Relaxed structures from a DFT study of CHCHCHC adsorbed on Si-terminated ZrSi2(021) (axes c < a < b)

They can include metastable forms and reference structures, such as a clean host or a free molecule. Learned potentials proposed many of the starting structures, and made any amorphous part.

A slab (C4H3Si36Zr18), relaxed in rev-vdW-DF2 with the first 30 atoms held:
61
Lattice="9.9472 0 0 -3.7619 9.2084 0 0 0 25" pbc="T T F"
Si 2.498 0.55 6
Si 4.559 3.619 6
Si 6.621 6.689 6
Si 7.399 1.712 6.352
Si -0.487 4.781 6.352
Si 1.575 7.851 6.352
Zr 9.669 0.187 7.045
Zr 1.783 3.256 7.045
Zr 3.845 6.326 7.045
Zr 4.782 1.242 7.301
Zr 6.844 4.311 7.301
Zr -1.041 7.381 7.301
Si -0.833 2.787 7.994
Si 1.229 5.856 7.994
Si 3.291 8.926 7.994
Si 2.007 0.879 8.345
Si 4.068 3.949 8.345
Si 6.13 7.018 8.345
Si 5.917 2.707 9.291
Si -1.969 5.777 9.291
Si 0.093 8.846 9.291
Si 8.756 0.8 9.642
Si 0.871 3.869 9.642
Si 2.932 6.939 9.642
Zr 3.141 2.345 10.335
Zr 5.202 5.414 10.335
Zr -2.683 8.484 10.335
Zr 6.14 0.33 10.591
Zr 8.202 3.4 10.591
Zr 0.316 6.469 10.591
Si 0.501 1.876 11.274
Si 2.576 4.952 11.281
Si 4.638 8.035 11.274
Si -2.468 6.137 11.646
Si -0.43 9.173 11.646
Si 5.416 3.044 11.671
Si 7.229 1.826 12.617
Si -0.629 4.9 12.591
Si 1.411 7.938 12.591
Si 2.24 2.879 12.982
Si 4.368 6.045 12.982
Si -3.566 9.077 13.006
Zr 4.537 1.317 13.623
Zr 6.682 4.512 13.622
Zr -1.264 7.531 13.638
Zr -0.404 2.5 13.861
Zr 1.687 5.549 13.888
Zr 3.719 8.637 13.861
Si 3.994 3.997 14.32
Si 1.793 0.992 14.543
Si 5.946 7.175 14.543
Si -0.846 5.036 14.935
Si 1.204 8.088 14.936
Si 6.96 2.007 14.983
C 5.401 3.059 15.334
C 3.136 4.579 15.872
H 2.242 5.175 16.129
C 5.022 3.326 16.684
C 3.872 4.096 16.951
H 5.62 2.938 17.515
H 3.578 4.303 17.985

A slab (C4H3Si36Zr18), relaxed in rev-vdW-DF2 with the first 30 atoms held:
61
Lattice="9.9472 0 0 -3.7619 9.2084 0 0 0 25" pbc="T T F"
Si 2.498 0.55 6
Si 4.559 3.619 6
Si 6.621 6.689 6
Si 7.399 1.712 6.352
Si -0.487 4.781 6.352
Si 1.575 7.851 6.352
Zr 9.669 0.187 7.045
Zr 1.783 3.256 7.045
Zr 3.845 6.326 7.045
Zr 4.782 1.242 7.301
Zr 6.844 4.311 7.301
Zr -1.041 7.381 7.301
Si -0.833 2.787 7.994
Si 1.229 5.856 7.994
Si 3.291 8.926 7.994
Si 2.007 0.879 8.345
Si 4.068 3.949 8.345
Si 6.13 7.018 8.345
Si 5.917 2.707 9.291
Si -1.969 5.777 9.291
Si 0.093 8.846 9.291
Si 8.756 0.8 9.642
Si 0.871 3.869 9.642
Si 2.932 6.939 9.642
Zr 3.141 2.345 10.335
Zr 5.202 5.414 10.335
Zr -2.683 8.484 10.335
Zr 6.14 0.33 10.591
Zr 8.202 3.4 10.591
Zr 0.316 6.469 10.591
Si 0.515 1.873 11.262
Si 2.579 4.952 11.283
Si 4.639 8.027 11.283
Si 5.426 3.051 11.644
Si -0.419 9.189 11.645
Si -2.477 6.127 11.664
Si 7.256 1.829 12.578
Si -0.656 4.868 12.604
Si 1.428 7.933 12.595
Si 2.263 2.886 12.986
Si 4.297 6.028 13.032
Si -3.567 9.067 13.002
Zr 4.559 1.417 13.599
Zr 6.591 4.496 13.642
Zr -1.268 7.568 13.616
Zr -0.363 2.477 13.823
Zr 3.711 8.659 13.88
Zr 1.607 5.445 13.976
Si 3.932 4.018 14.425
Si 1.841 0.951 14.522
Si 5.91 7.168 14.564
Si 7.058 2.035 14.913
Si 1.113 8.262 14.94
Si -1.112 5.194 15.149
C 0.179 6.673 15.498
C 0.213 4.01 15.734
H 0.064 2.956 16.048
C 1.256 4.68 16.429
C 1.21 6.079 16.352
H 1.941 6.684 16.891
H 1.99 4.157 17.044

A slab (C4H3Si36Zr18), relaxed in rev-vdW-DF2 with the first 30 atoms held:
61
Lattice="9.9472 0 0 -3.7619 9.2084 0 0 0 25" pbc="T T F"
Si 2.498 0.55 6
Si 4.559 3.619 6
Si 6.621 6.689 6
Si 7.399 1.712 6.352
Si -0.487 4.781 6.352
Si 1.575 7.851 6.352
Zr 9.669 0.187 7.045
Zr 1.783 3.256 7.045
Zr 3.845 6.326 7.045
Zr 4.782 1.242 7.301
Zr 6.844 4.311 7.301
Zr -1.041 7.381 7.301
Si -0.833 2.787 7.994
Si 1.229 5.856 7.994
Si 3.291 8.926 7.994
Si 2.007 0.879 8.345
Si 4.068 3.949 8.345
Si 6.13 7.018 8.345
Si 5.917 2.707 9.291
Si -1.969 5.777 9.291
Si 0.093 8.846 9.291
Si 8.756 0.8 9.642
Si 0.871 3.869 9.642
Si 2.932 6.939 9.642
Zr 3.141 2.345 10.335
Zr 5.202 5.414 10.335
Zr -2.683 8.484 10.335
Zr 6.14 0.33 10.591
Zr 8.202 3.4 10.591
Zr 0.316 6.469 10.591
Si 0.516 1.895 11.296
Si 2.568 4.936 11.27
Si 4.636 8.013 11.266
Si -2.456 6.106 11.64
Si 5.405 3.05 11.653
Si -0.412 9.2 11.679
Si 7.218 1.826 12.596
Si -0.651 4.913 12.605
Si 1.402 7.962 12.601
Si 4.284 6.013 12.861
Si 2.188 2.913 12.992
Si -3.559 9.164 13
Zr 6.641 4.444 13.618
Zr 4.536 1.437 13.665
Zr -1.282 7.55 13.653
Zr 1.714 5.589 13.831
Zr 3.714 8.587 13.831
Zr -0.43 2.526 13.895
Si 6.006 7.017 14.352
Si 4.01 4.151 14.544
Si 1.784 1.047 14.575
Si 6.988 1.915 14.933
Si -0.825 5.095 14.948
Si 1.072 8.167 15.031
C 2.541 7.068 15.364
C 5.146 5.183 15.662
C 4.925 6.548 16.131
C 3.686 7.332 16.102
H 5.945 4.685 16.24
H 3.73 8.204 16.775
H 5.606 6.867 16.933

A slab (C4H3Si36Zr18), relaxed in rev-vdW-DF2 with the first 30 atoms held:
61
Lattice="9.9472 0 0 -3.7619 9.2084 0 0 0 25" pbc="T T F"
Si 2.498 0.55 6
Si 4.559 3.619 6
Si 6.621 6.689 6
Si 7.399 1.712 6.352
Si -0.487 4.781 6.352
Si 1.575 7.851 6.352
Zr 9.669 0.187 7.045
Zr 1.783 3.256 7.045
Zr 3.845 6.326 7.045
Zr 4.782 1.242 7.301
Zr 6.844 4.311 7.301
Zr -1.041 7.381 7.301
Si -0.833 2.787 7.994
Si 1.229 5.856 7.994
Si 3.291 8.926 7.994
Si 2.007 0.879 8.345
Si 4.068 3.949 8.345
Si 6.13 7.018 8.345
Si 5.917 2.707 9.291
Si -1.969 5.777 9.291
Si 0.093 8.846 9.291
Si 8.756 0.8 9.642
Si 0.871 3.869 9.642
Si 2.932 6.939 9.642
Zr 3.141 2.345 10.335
Zr 5.202 5.414 10.335
Zr -2.683 8.484 10.335
Zr 6.14 0.33 10.591
Zr 8.202 3.4 10.591
Zr 0.316 6.469 10.591
Si 0.505 1.89 11.293
Si 2.565 4.956 11.277
Si 4.649 8.014 11.256
Si 5.419 3.06 11.643
Si -2.452 6.107 11.66
Si -0.424 9.178 11.652
Si 7.219 1.822 12.604
Si -0.631 4.861 12.619
Si 1.407 7.98 12.613
Si 2.211 2.97 13.022
Si 4.3 5.963 12.969
Si -3.526 9.1 12.957
Zr 4.477 1.455 13.555
Zr 6.625 4.461 13.63
Zr -1.245 7.525 13.64
Zr 1.684 5.609 13.878
Zr 3.781 8.601 13.859
Zr -0.466 2.408 13.99
Si 6.057 7.066 14.294
Si 1.809 1.006 14.526
Si 3.86 4.091 14.522
Si 6.701 1.965 15.002
Si -0.846 5.025 14.959
Si 1.071 8.448 15.024
C 8.2 1.051 15.457
C 2.536 7.566 15.77
H 2.301 6.508 16.052
C 4.666 9.053 16.142
C 3.83 7.89 16.272
H 5.684 8.872 16.519
H 4.343 7.052 16.761

A slab (C4H3Si36Zr18), relaxed in rev-vdW-DF2 with the first 30 atoms held:
61
Lattice="9.9472 0 0 -3.7619 9.2084 0 0 0 25" pbc="T T F"
Si 2.498 0.55 6
Si 4.559 3.619 6
Si 6.621 6.689 6
Si 7.399 1.712 6.352
Si -0.487 4.781 6.352
Si 1.575 7.851 6.352
Zr 9.669 0.187 7.045
Zr 1.783 3.256 7.045
Zr 3.845 6.326 7.045
Zr 4.782 1.242 7.301
Zr 6.844 4.311 7.301
Zr -1.041 7.381 7.301
Si -0.833 2.787 7.994
Si 1.229 5.856 7.994
Si 3.291 8.926 7.994
Si 2.007 0.879 8.345
Si 4.068 3.949 8.345
Si 6.13 7.018 8.345
Si 5.917 2.707 9.291
Si -1.969 5.777 9.291
Si 0.093 8.846 9.291
Si 8.756 0.8 9.642
Si 0.871 3.869 9.642
Si 2.932 6.939 9.642
Zr 3.141 2.345 10.335
Zr 5.202 5.414 10.335
Zr -2.683 8.484 10.335
Zr 6.14 0.33 10.591
Zr 8.202 3.4 10.591
Zr 0.316 6.469 10.591
Si 0.52 1.886 11.266
Si 2.587 4.965 11.27
Si 4.626 8.014 11.296
Si -0.396 9.172 11.64
Si 5.405 3.051 11.653
Si -2.488 6.111 11.679
Si 7.224 1.835 12.596
Si -0.655 4.899 12.601
Si 1.39 7.952 12.606
Si 2.238 2.969 12.861
Si 4.316 6.081 12.992
Si -3.646 9.038 13
Zr 4.583 1.38 13.618
Zr 6.568 4.465 13.665
Zr -1.29 7.541 13.652
Zr -0.36 2.523 13.83
Zr 1.658 5.508 13.832
Zr 3.683 8.651 13.896
Si 1.962 0.994 14.352
Si 3.856 3.925 14.545
Si 5.889 7.161 14.575
Si 7.055 2.015 14.934
Si 1.155 8.044 14.948
Si -0.973 5.129 15.03
C 0.599 4.185 15.365
C 3.325 2.478 15.657
C 1.977 2.17 16.128
C 0.785 3.025 16.104
H 4.087 1.923 16.233
H -0.003 2.656 16.78
H 1.936 1.419 16.93
